Relaxed structures: Fe3Al5

One point defect at a time was put into Fe3Al5: Al vacancy (site 3 of 3); Fe vacancy (site 1 of 2). The perfect cell has 32 atoms. Its lattice was held, and the atoms relaxed.

Fe3Al5 (P4/mmm), relaxed in PBEsol (our DFT code):
{"group": "P4/mmm", "cell": {"a": 2.933, "c": 11.372}, "sites": [["Al", "1b", 0, 0, 0.5], ["Al", "2g", 0, 0, 0.2666], ["Al", "2h", 0.5, 0.5, 0.1147], ["Fe", "1a", 0, 0, 0], ["Fe", "2h", 0.5, 0.5, 0.3737]]}

A neutral Al vacancy (site 3 of 3) in Fe3Al5 (P4/mmm), 32-atom cell, spin-polarized, relaxed in PBEsol (our DFT code) (doubtful: the result may have an error that comes from the set-up or the analysis):
{"group": "I4mm", "cell": {"a": 5.866, "c": 22.743}, "sites": [["Al", "2a", 0, 0, 0.1993], ["Al", "2a", 0, 0, 0.6972], ["Al", "2a", 0, 0, 0.8108], ["Al", "4b", 0, 0.5, 0.194], ["Al", "4b", 0, 0.5, 0.3068], ["Al", "8c", 0.2347, 0.2347, 0.9986], ["Al", "8c", 0.2363, 0.2363, 0.3797], ["Al", "8c", 0.2498, 0.2498, 0.1172], ["Fe", "2a", 0, 0, 0.0641], ["Fe", "2a", 0, 0, 0.4499], ["Fe", "2a", 0, 0, 0.555], ["Fe", "2a", 0, 0, 0.9295], ["Fe", "4b", 0, 0.5, 0.0635], ["Fe", "4b", 0, 0.5, 0.435], ["Fe", "8c", 0.2491, 0.2491, 0.2515]]}

A neutral Al vacancy (site 3 of 3) in Fe3Al5 (P4/mmm), 32-atom cell, spin-polarized, relaxed in r2SCAN (VASP) (doubtful):
{"group": "I4mm", "cell": {"a": 5.864, "c": 22.708}, "sites": [["Al", "2a", 0, 0, 0.1928], ["Al", "2a", 0, 0, 0.6944], ["Al", "2a", 0, 0, 0.8098], ["Al", "4b", 0, 0.5, 0.1926], ["Al", "4b", 0, 0.5, 0.3083], ["Al", "8c", 0.2335, 0.2335, 0.9999], ["Al", "8c", 0.2407, 0.2407, 0.3797], ["Al", "8c", 0.2481, 0.2481, 0.6171], ["Fe", "2a", 0, 0, 0.066], ["Fe", "2a", 0, 0, 0.4486], ["Fe", "2a", 0, 0, 0.5546], ["Fe", "2a", 0, 0, 0.9317], ["Fe", "4b", 0, 0.5, 0.063], ["Fe", "4b", 0, 0.5, 0.4363], ["Fe", "8c", 0.2433, 0.2433, 0.2519]]}

A neutral Fe vacancy (site 1 of 2) in Fe3Al5 (P4/mmm), 32-atom cell, spin-polarized, relaxed in PBEsol (our DFT code):
{"group": "I4/mmm", "cell": {"a": 5.866, "c": 22.743}, "sites": [["Al", "4d", 0, 0.5, 0.25], ["Al", "4e", 0, 0, 0.1368], ["Al", "4e", 0, 0, 0.2508], ["Al", "4e", 0, 0, 0.369], ["Al", "8g", 0, 0.5, 0.1324], ["Al", "16m", 0.2428, 0.2428, 0.0562], ["Fe", "2b", 0, 0, 0.5], ["Fe", "4c", 0, 0.5, 0], ["Fe", "16m", 0.2483, 0.2483, 0.3126]]}

A neutral Fe vacancy (site 1 of 2) in Fe3Al5 (P4/mmm), 32-atom cell, spin-polarized, relaxed in r2SCAN (VASP) (doubtful):
{"group": "I4/mmm", "cell": {"a": 5.864, "c": 22.708}, "sites": [["Al", "4d", 0, 0.5, 0.25], ["Al", "4e", 0, 0, 0.1369], ["Al", "4e", 0, 0, 0.2508], ["Al", "4e", 0, 0, 0.3685], ["Al", "8g", 0, 0.5, 0.1325], ["Al", "16m", 0.2442, 0.2442, 0.0569], ["Fe", "2b", 0, 0, 0.5], ["Fe", "4c", 0, 0.5, 0], ["Fe", "16m", 0.2488, 0.2488, 0.313]]}
